Relaxed structures: amorphous Sb21As13Ge5Te61

A learned potential made each cell by melting and quenching, and DFT then relaxed it at 0 K.

A cell of the glass, with its volume free (13 As, 5 Ge, 21 Sb and 61 Te atoms), relaxed in r2SCAN+rVV10:
100
Lattice="14.9966 0 0 0 14.9966 0 0 0 14.9966" pbc="T T T"
As 5.246 5.352 0.211
As 12.827 7.077 0.185
Te 11.723 1.207 0.331
Te 0.316 7.916 0.591
Te 4.248 14.044 0.748
Te 3.354 9.839 0.844
Sb 12.987 13.003 0.98
Sb 8.794 9.167 1.275
As 7.217 5.488 1.674
Te 7.918 0.775 1.845
Sb 2.139 12.315 1.76
Te 3.371 2.594 1.926
Te 14.567 3.661 2.129
Ge 13.035 5.795 2.295
Te 7.615 11.619 2.309
Te 6.53 7.923 2.463
Te 3.421 6.628 2.72
Te 13.956 11.014 2.785
Te 10.79 4.639 3.001
Te 0.676 14.877 3.102
Sb 12.296 2.265 3.174
As 5.506 13.798 3.176
Te 10.649 8.795 3.522
Te 10.526 14.172 3.575
Te 8.102 2.726 3.855
Sb 2.253 4.28 4.002
Te 14.304 7.363 3.971
Te 3.909 12.005 4.231
Te 4.509 1.059 4.333
Ge 14.461 12.936 4.477
Sb 8.924 11.9 4.804
Te 2.653 8.105 4.883
As 2.284 14.929 5.25
Te 9.182 7.263 5.307
Te 4.768 4.325 5.592
Te 12.399 14.006 5.654
Te 14.303 5.4 5.903
Te 6.719 9.935 5.934
Te 7.209 13.879 5.938
Sb 9.466 1.354 5.971
Te 1.072 2.207 5.99
Te 1.043 11.842 6.233
Te 12.224 2.475 6.417
As 11.856 6.338 6.47
Te 11.989 10.347 6.563
Sb 4.491 6.986 6.828
Te 8.577 3.927 7.101
Ge 5.599 12.032 7.281
Ge 8.647 8.934 7.487
As 11.069 4.385 7.815
Sb 3.321 3.055 7.911
Te 14.899 8.628 7.881
Te 3.627 9.658 8.3
Sb 14.051 11.579 8.332
Te 14.43 14.586 8.287
Sb 9.827 11.564 8.356
Te 3.472 14.555 8.425
Sb 12.169 8.184 8.549
Te 2.552 5.753 8.555
Te 9.933 14.597 8.803
Te 7.22 7.245 9.038
Sb 12.286 0.765 9.746
Te 5.839 3.199 9.723
Te 6.974 11.828 9.669
Sb 5.777 0.364 9.974
Te 13.385 5.287 10.114
Sb 1.493 8.848 10.221
Sb 5.676 9.312 10.313
Te 1.241 2.847 10.357
Te 11.499 11.037 10.494
Sb 1.635 0.049 10.574
Te 0.938 11.591 10.734
Te 4.078 6.425 11.338
Te 9.798 3.501 11.629
Sb 3.796 3.435 12.013
Ge 11.571 5.342 12.025
Te 10.285 7.582 11.967
Te 13.879 8.495 11.964
Te 12.857 14.187 12.044
As 14.88 6.054 12.203
Te 3.502 11.587 12.162
Te 4.129 0.405 12.268
Sb 7.909 5.79 12.321
Te 8.381 0.351 12.75
Te 8.034 10.085 13.012
Sb 13.481 1.744 13.085
As 9.658 12.162 13.105
As 2.584 9.389 13.396
Te 5.599 7.438 13.583
Te 6.24 3.433 13.739
As 13.272 5.048 13.817
As 0.163 9.894 13.834
Te 5.977 11.897 14.277
Te 0.366 13.1 14.322
Te 0.907 1.028 14.371
Te 2.035 3.875 14.548
Sb 9.087 2.37 14.634
As 8.121 13.509 14.639
Te 11.456 10.963 14.698
Te 9.121 6.151 14.925

A cell of the glass, with its volume free (13 As, 5 Ge, 21 Sb and 61 Te atoms), relaxed in r2SCAN+rVV10:
100
Lattice="15.0425 0 0 0 15.0425 0 0 0 15.0425" pbc="T T T"
Te 7.991 3.666 0.024
Te 3.18 0.89 0.323
Te 4.546 4.937 0.585
Te 7.525 13.153 0.645
Te 7.078 7.7 0.675
Te 11.159 11.977 0.78
Te 1.486 7.851 0.861
As 14.43 2.883 1.344
Sb 10.841 5.873 1.543
Sb 13.632 10.844 1.614
Sb 2.234 12.801 1.702
Sb 11.759 14.712 1.688
As 13.315 6.997 1.795
Ge 3.916 9.073 1.757
Sb 6.37 0.326 1.897
Sb 2.855 3.133 2.155
Sb 6.509 5.547 2.537
Te 12.226 2.688 2.666
Sb 9.844 9.69 2.81
Te 7.124 10.645 2.926
Te 1.912 10.391 3.146
Te 14.233 13.142 3.411
Te 4.728 13.567 3.448
Te 14.067 4.931 3.729
Te 12.981 8.73 3.821
Te 1.269 1.058 3.897
Te 8.357 1.128 3.891
Te 5.044 2.713 3.898
Te 9.541 6.848 3.862
Te 4.738 7.247 4.039
Te 9.826 13.439 3.96
As 10.815 10.995 4.947
Te 0.721 6.948 4.971
Sb 3.645 0.533 5.296
Te 2.672 5.018 5.292
Sb 6.715 9.056 5.261
Sb 14.784 11.512 5.697
Sb 11.912 6.332 5.762
Te 4.501 10.626 5.895
Te 13.456 0.943 6.009
Sb 0.407 3.169 5.97
Te 10.346 3.75 6.082
Te 7.031 14.949 6.236
As 9.408 13.772 6.55
Te 8.92 11.166 6.758
Te 1.976 13.025 6.765
Te 6.666 5.755 7.007
Te 12.775 12.686 7.414
Te 10.107 7.657 7.592
Te 13.866 8.773 7.705
Sb 11.418 1.699 7.788
Te 5.338 3.448 7.867
Te 14.028 5.093 7.862
Te 1.999 1.932 8.06
Sb 9.074 5.14 8.319
Te 2.727 7.622 8.411
Te 6.028 13.122 8.512
Sb 0.359 14.714 8.491
Sb 4.187 10.09 8.617
Sb 7.519 1.91 8.733
As 12.132 10.476 8.816
As 13.302 2.981 9.227
Te 6.718 9.106 9.257
Ge 0.722 8.834 9.521
As 0.53 11.317 9.682
Sb 5.199 0.391 9.885
Te 2.457 4.656 10.487
Te 11.81 4.462 10.818
Te 9.276 11.869 10.769
As 6.74 11.24 10.868
Te 9.947 0.372 11.037
Te 13.35 11.038 11.09
Te 10.011 8.21 11.235
Te 1.808 14.643 11.205
Te 12.713 14.841 11.19
Te 7.529 3.331 11.329
Te 2.46 11.925 11.313
Te 6.002 5.994 11.792
Te 14.966 7.844 11.81
Ge 10.026 2.81 11.934
Ge 2.09 6.459 12.323
Te 2.363 2.687 12.438
Te 5.954 14.687 12.473
Te 4.172 8.068 12.561
Te 13.376 2.073 12.721
As 9.708 10.256 12.867
As 10.054 6.403 13.132
Te 7.134 10.132 13.342
Sb 4.978 2.181 13.558
Ge 7.687 6 13.811
Sb 1.919 9.995 13.76
As 10.468 3.017 14.366
Te 14.025 4.794 14.472
Te 0.069 12.085 14.464
As 1.617 5.477 14.599
Te 12.803 8.634 14.592
Te 14.177 0.524 14.926
Te 9.609 0.492 14.998
As 10.24 8.006 15.027
Te 4.121 11.433 14.998

A cell of the glass, with its volume free (13 As, 5 Ge, 21 Sb and 61 Te atoms), relaxed in r2SCAN+rVV10:
100
Lattice="15.0379 0 0 0 15.0379 0 0 0 15.0379" pbc="T T T"
As 11.778 8.879 0.626
Te 5.368 7.067 0.736
Te 1.251 14.055 0.713
Sb 4.541 13.204 0.883
Sb 0.279 3.273 1.041
Te 8.098 9.56 0.984
Te 5.398 1.827 1.078
Te 9.489 5.91 1.122
Te 10.947 14.912 1.695
As 11.885 6.737 1.919
As 10.454 10.533 1.944
Te 1.645 5.564 2.044
Te 13.381 11.707 2.57
Sb 8.249 13.351 2.618
Te 1.84 1.48 2.694
Te 12.997 3.1 2.718
Ge 7.066 0.808 2.922
As 0.626 10.333 2.871
Te 5.832 11.592 2.915
Te 9.203 2.374 3.119
Sb 14.662 14.391 3.145
Te 6.434 5.378 3.796
Te 3.728 8.493 3.812
Sb 4.339 3.376 3.888
Te 14.483 8.206 3.88
Te 10.215 9.159 4.139
As 1.826 13.458 4.465
Te 14.138 4.606 4.701
Sb 12.702 10.071 5.119
As 0.839 11.303 5.114
Te 5.738 1.222 5.173
Te 10.217 5.56 5.402
Sb 10.494 14.987 5.425
Te 8.187 13.32 5.531
Sb 8.247 3.465 5.562
Te 4.883 12.298 5.661
Sb 5.134 6.937 5.822
Sb 0.64 2.409 5.883
Te 13.589 0.254 5.983
Sb 3.08 10.088 6.027
Te 2.753 4.617 6.191
Te 7.132 8.906 6.338
Te 1.226 14.384 6.897
Sb 12.151 4.165 7.278
Te 11.815 13.04 7.298
Te 9.866 1.782 7.46
Te 12.098 8.298 7.52
As 13.834 6.308 7.674
Sb 8.63 6.958 7.742
Te 9.597 11.114 7.944
Te 6.702 4.883 8.002
Te 1.652 7.45 8.233
Te 3.53 12.786 8.234
Te 14.854 2.956 8.513
Te 7.27 14.793 8.659
As 2.53 4.376 8.889
Te 13.81 10.288 8.9
Te 3.953 2.08 9.235
Te 4.128 8.244 9.371
Ge 4.643 5.709 9.489
Te 10.648 4.78 9.769
As 5.225 13.797 10.024
Te 11.401 14.399 9.977
Ge 13.822 6.635 10.119
Te 0.266 12.771 10.153
Ge 9.993 9.374 10.253
Te 7.781 8.01 10.399
As 0.228 8.633 10.384
Te 6.133 11.313 10.4
Sb 8.896 12.932 10.399
Te 8.099 2.147 10.813
Sb 1.359 0.581 11.23
Sb 12.462 2.911 11.208
Te 11.611 7.266 11.432
Ge 4.531 2.649 11.72
Te 14.703 4.714 11.672
Te 5.408 5.086 11.964
As 6.236 0.912 12.194
Sb 13.316 13.069 12.205
Sb 2.126 11.419 12.291
Te 9.845 10.795 12.459
Te 13.439 9.312 12.622
Te 9.902 14.952 12.562
Te 3.18 13.98 12.683
Te 8.68 4.106 12.9
Te 14.123 0.636 13.028
Te 1.998 7.35 12.993
Te 2.37 2.509 13.169
Te 6.59 7.855 13.296
Sb 6.756 10.754 13.279
Te 11.138 3.13 13.747
Te 0.098 11.83 14.316
As 7.371 1.249 14.383
As 9.664 8.013 14.53
Te 4.018 10.723 14.64
Te 11.125 13.205 14.592
Te 7.161 13.615 14.639
Sb 3.318 5.468 14.697
Te 13.218 5.805 14.748
Sb 14.912 8.08 14.769

A cell of the glass, with its volume free (13 As, 5 Ge, 21 Sb and 61 Te atoms), relaxed in r2SCAN+rVV10:
100
Lattice="15.0177 0 0 0 15.0177 0 0 0 15.0177" pbc="T T T"
As 3.078 7.981 0.318
Sb 14.983 12.618 0.261
As 7.854 13.403 0.286
Sb 6.553 2.524 0.386
Te 1.141 3.553 0.537
Sb 11.139 8.124 0.55
Te 10.837 11.398 0.816
Te 12.557 1.948 0.991
Te 7.851 4.991 1.037
Sb 14.858 6.109 1.223
As 6.312 11.695 1.267
Te 3.999 14.979 1.709
Te 13.58 8.872 1.93
Ge 11.276 4.227 1.966
Sb 10.858 0.024 2.128
Te 2.784 10.736 2.122
Sb 3.392 4.687 2.186
As 2.148 7.049 2.445
Te 8.084 1.693 2.605
Te 1.433 14.649 2.594
Te 5.805 8.044 2.695
Te 9.928 7.28 2.903
Te 13.147 13.419 2.915
Te 8.021 10.711 3.127
Te 13.489 4.873 3.517
As 6.942 14.41 3.496
Sb 1.14 12.085 3.963
Te 5.623 5.61 4.062
Te 4.671 2.22 4.164
Sb 12.512 7.614 4.296
Te 9.069 13.072 4.314
Sb 3.805 9.158 4.357
Sb 13.72 0.75 4.675
Te 10.878 1.022 4.91
Te 0.241 8.84 4.986
Te 1.756 4.875 5.119
Te 8.52 4.764 5.17
Te 5.297 11.502 5.166
Te 6.076 0.387 5.773
Sb 2.176 2.134 5.796
Te 12.243 10.442 5.819
Te 11.074 4.028 6.18
Te 2.836 12.327 6.22
Te 8.159 8.953 6.472
Te 14.29 13.656 6.508
As 3.441 4.113 7.066
Sb 9.908 11.217 7.085
Te 14.392 2.606 7.328
Te 11.512 6.64 7.298
Te 4.375 7.857 7.405
Te 0.232 7.645 7.463
Te 7.515 5.067 7.713
Te 7.33 13.189 8.139
Sb 5.964 10.303 8.203
As 2.332 9.221 8.263
Ge 0.043 0.323 8.356
Ge 13.05 9.296 8.39
Te 11.348 13.965 8.501
Te 2.681 0.381 8.561
Sb 9.021 7.289 8.618
As 1.875 4.419 8.983
Te 14.757 11.26 9.06
Te 6.732 1.844 9.17
Te 11.258 2.038 9.665
Te 3.685 11.655 9.686
Sb 13.372 5.121 9.788
Te 10.464 10.277 9.791
Sb 5.404 14.203 9.911
As 2.02 2.287 10.352
Sb 9.369 14.862 10.433
Te 3.525 5.886 10.528
Sb 12.616 12.415 10.595
As 14.294 14.651 10.62
Te 10.772 4.639 10.739
Te 2.102 8.234 10.745
Te 6.797 9.082 10.764
Te 13.549 7.777 11.02
Ge 6.403 2.98 11.456
Te 6.88 5.564 11.613
Te 10.959 8.143 11.797
As 6.846 13.082 11.913
As 1.33 14.144 11.95
Te 14.635 3.82 12.054
Sb 12.894 1.407 12.163
Sb 5.172 10.944 12.163
Te 3.898 2.342 12.262
Te 0.911 11.613 12.637
Te 10.821 14.125 12.795
Te 8.116 1.815 13.11
Ge 2.261 4.906 13.301
Te 9.012 5.471 13.578
Sb 9.029 11.666 13.608
Te 0.982 7.489 13.783
As 6.058 14.383 13.843
Te 12.977 11.213 13.92
Te 0.098 0.22 14.043
Te 3.806 13.084 14.518
Te 6.931 9.744 14.601
Te 12.106 5.486 14.699
Te 4.538 5.805 14.676

A cell of the glass, with its volume free (13 As, 5 Ge, 21 Sb and 61 Te atoms), relaxed in r2SCAN+rVV10:
100
Lattice="15.0951 0 0 0 15.0951 0 0 0 15.0951" pbc="T T T"
Te 4.945 3.753 0.151
Sb 6.303 12.426 0.408
Ge 12.734 11.144 0.577
Te 3.531 11.792 0.649
Te 13.036 8.435 0.699
Te 9.088 14.513 0.821
Te 0.049 12.337 1.022
As 9.742 10.839 1.083
Ge 12.374 14.851 1.371
Te 14.784 0.683 1.471
Sb 5.755 1.364 1.582
Te 10.885 1.864 1.788
As 10.623 8.557 1.79
Te 3.926 9.042 1.78
Te 7.404 9.743 1.827
As 6.139 5.336 1.903
Te 13.586 3.235 2.039
Sb 1.652 4.887 2.018
Te 3.168 0.986 2.604
Sb 0.525 9.095 2.739
As 9.659 12.737 2.782
Te 3.948 6.29 3.055
Te 6.259 13.433 3.083
As 12.014 13.27 3.23
Te 9.794 5.318 3.446
Sb 3.467 13.273 3.414
Te 6.877 3.442 3.631
Te 12.52 6.111 3.737
Te 0.589 6.558 4.109
Te 2.867 9.929 4.295
Te 13.644 10.006 4.484
Sb 7.114 10.22 4.709
As 11.625 0.094 4.803
Te 14.28 2.641 4.894
Te 0.156 13.75 4.92
Te 9.004 0.531 4.962
Te 6.348 7.384 5.236
Te 9.82 9.448 5.177
Ge 8.922 6.975 5.273
Te 3.527 3.607 5.697
As 13.026 4.739 5.931
Sb 10.598 3.509 6.025
Te 4.6 14.567 6.008
Sb 0.395 11.243 6.28
Sb 6.157 4.472 6.366
Te 8.091 12.316 6.777
Sb 1.595 0.237 6.878
Te 11.659 13.562 6.887
Te 9.444 5.676 7.497
Te 13.241 7.691 7.638
Ge 5.616 12.772 7.556
Sb 9.221 0.026 7.768
Te 4.35 10.537 7.777
Te 14.707 2.249 7.862
Te 6.852 2.141 8.124
Te 13.375 10.437 8.221
Sb 2.573 4.255 8.265
Te 10.95 2.215 8.666
Te 4.796 6.079 8.741
Te 9.84 9.084 8.661
Te 0.675 13.446 8.763
As 6.437 9.351 8.953
Sb 13.142 0.007 9.105
Te 1.761 8.35 9.076
Te 3.691 1.987 9.514
Sb 8.184 11.331 9.676
Te 5.931 13.669 10.014
As 7.939 3.643 10.05
Sb 12.814 6.461 10.193
Sb 0.328 10.289 10.522
Te 9.977 7.377 10.852
Te 11.906 12.715 10.924
Sb 1.273 1.93 10.99
Sb 5.698 4.835 11.126
Te 0.642 4.783 11.178
As 5.716 9.129 11.391
Te 3.192 7.731 11.484
Te 4.022 11.934 11.498
Te 8.934 15.082 11.557
Te 13.365 1.297 11.915
As 7.301 2.083 11.876
Te 13.796 8.427 11.911
Te 2.045 13.839 11.877
As 6.805 7.065 12.32
Ge 11.394 14.785 12.467
Te 10.82 3.386 12.571
Te 7.916 10.645 12.579
Te 2.153 9.872 12.943
Sb 10.392 9.343 12.951
Te 13.91 12.256 13.474
Te 2.382 2.373 13.568
Te 12.148 5.604 13.609
Te 8.2 3.742 13.692
Sb 14.69 4.21 13.774
Te 4.888 7.107 14.12
Te 5.408 14.949 14.111
Sb 2.605 14.793 14.528
As 11.325 13.556 14.626
Te 9.245 7.56 14.838
Te 1.05 6.414 14.858

A cell of the glass, with its volume free (13 As, 5 Ge, 21 Sb and 61 Te atoms), relaxed in r2SCAN+rVV10:
100
Lattice="15.0557 0 0 0 15.0557 0 0 0 15.0557" pbc="T T T"
Te 8.033 5.083 0.027
Te 14.746 1.189 0.343
As 8.215 12.103 0.255
Sb 9.509 14.48 0.891
Te 2.842 4.857 1.142
Te 6.657 2.846 1.289
Ge 1.796 12.786 1.44
Te 0.216 10.735 1.519
Te 10.938 2.315 1.733
Sb 5.338 6.416 1.654
Te 8.102 8.258 1.94
Sb 2.295 1.51 1.965
Sb 11.582 5.972 2.009
Sb 0.409 7.23 2.003
Ge 12.988 0.724 2.146
Te 14.136 4.64 2.104
As 3.929 11.836 2.155
Te 12.896 8.456 2.372
Te 12.029 13.242 2.375
As 5.774 13.505 2.366
Te 7.523 10.99 2.571
Te 5.051 0.851 3.178
Te 4.089 8.422 3.216
Te 1.256 14.337 3.477
Te 5.792 4.364 3.704
As 8.294 7.814 4.546
Te 13.508 1.397 4.642
Sb 10.714 2.082 4.641
Te 8.432 5.177 4.613
Te 9.912 14.447 4.695
Te 10.852 10.639 4.923
Te 0.688 7.078 5.031
Sb 14.377 4.467 5.072
Te 11.35 5.736 5.136
Te 1.811 3.054 5.161
Sb 3.112 5.584 5.25
Te 5.831 8.376 5.407
Sb 2.94 11.824 5.442
Te 5.759 12.717 5.712
Sb 12.875 12.501 5.82
Te 14.946 10.631 5.955
Sb 12.338 8.104 6.379
Sb 4.883 0.243 6.58
Te 7.405 1.784 6.697
Te 1.944 13.895 7.101
As 9.581 10.819 7.269
Te 3.341 9.844 7.538
Te 11.654 1.046 7.689
Sb 9.171 14.696 7.802
Te 10.061 8.375 8.085
Te 3.299 5.562 8.173
Te 6.54 5.696 8.343
Te 13.625 6.291 8.294
Te 5.997 10.001 8.435
Te 11.456 12.322 8.377
As 0.524 8.107 8.543
Te 9.273 4.728 8.589
Te 3.555 2.87 8.729
As 13.805 9.827 8.861
Te 5.665 13.722 8.906
Te 14.455 3.079 9.037
Sb 6.425 3.05 9.265
As 14.797 0.473 9.355
Sb 2.646 12.57 9.484
As 11.592 1.999 10.163
Te 14.922 11.781 10.293
Te 9.089 1.004 10.452
Te 1.962 0.047 10.731
Te 9.074 11.294 10.728
Te 1.658 8.017 10.876
Te 5.236 9.151 11.013
Te 12.653 8.773 11.1
Te 5.37 0.229 11.246
Te 9.685 4.99 11.328
Sb 8.043 7.297 11.254
Te 13.186 0.25 11.412
Sb 14.379 4.597 11.596
As 2.973 4.822 11.831
Ge 11.397 11.208 12.148
Sb 7.835 14.245 12.36
Te 5.268 3.717 12.477
Sb 15.029 9.589 12.526
Te 1.345 2.992 12.747
Sb 7.114 10.677 12.681
Ge 6.494 5.96 13.084
Te 3.018 11.622 13.127
Te 12.451 3.589 13.414
Te 11.03 13.95 13.64
As 8.407 8.555 13.668
Ge 2.585 6.13 13.917
Te 11.732 6.242 14.029
Te -0.001 6.852 14.016
Te 4.685 7.795 13.981
Te 8.163 1.405 14.135
Sb 1.33 13.812 14.072
Te 10.669 9.699 14.275
Te 3.478 0.537 14.588
As 6.105 13.375 14.929
As 4.863 11.228 14.957
Te 13.255 12.219 15.047
